Relaxed point defects in Al2SbP (I-42d)

Each is one defect in a periodic cell, named by the atoms that it adds and removes. Nearby atoms may have rearranged, and its site needn't be the most stable one. Unless it was free, the lattice is the bulk crystal's, which may come from another functional.

One interstitial H atom (Al16HP8Sb8, net moment 0.9 μB), relaxed in r2SCAN+rVV10 with the lattice free:
33
Lattice="5.8048 5.7694 0 5.8685 -5.8331 0 0.0955 -17.4038 -11.5488" pbc="T T T"
Sb 5.886 -11.636 -11.358
Al 4.213 -18.873 -10.146
Al 7.622 -16.001 -10.146
Al 1.992 -15.682 -9.92
Al 3.974 -13.359 -9.92
H 2.983 -14.521 -8.998
Sb 5.986 -14.556 -8.674
P 8.833 -11.66 -8.667
P 2.938 -11.611 -8.667
Sb 5.786 -8.716 -8.674
Al 7.367 -12.85 -7.216
Al 4.404 -10.422 -7.216
Al 10.299 -10.441 -7.234
Al 7.277 -7.061 -7.234
Sb 8.788 -8.751 -5.857
P 5.886 -11.636 -5.776
Sb 2.951 -8.719 -5.788
P 5.854 -5.835 -5.765
Al 7.141 -10.163 -4.356
Al 10.435 -7.339 -4.356
Al 4.621 -7.277 -4.33
Al 7.087 -4.392 -4.33
P 5.902 -8.707 -2.915
Sb 8.761 -5.876 -2.917
Sb 2.947 -5.793 -2.917
P 5.805 -2.962 -2.915
Al 7.251 -1.686 -1.532
Al 4.393 1.619 -1.532
Al 4.43 -4.214 -1.387
Al 1.409 -1.622 -1.387
P 8.756 -2.95 -0.224
P 2.92 -2.918 -0.052
Sb 5.822 -0.033 -0.028
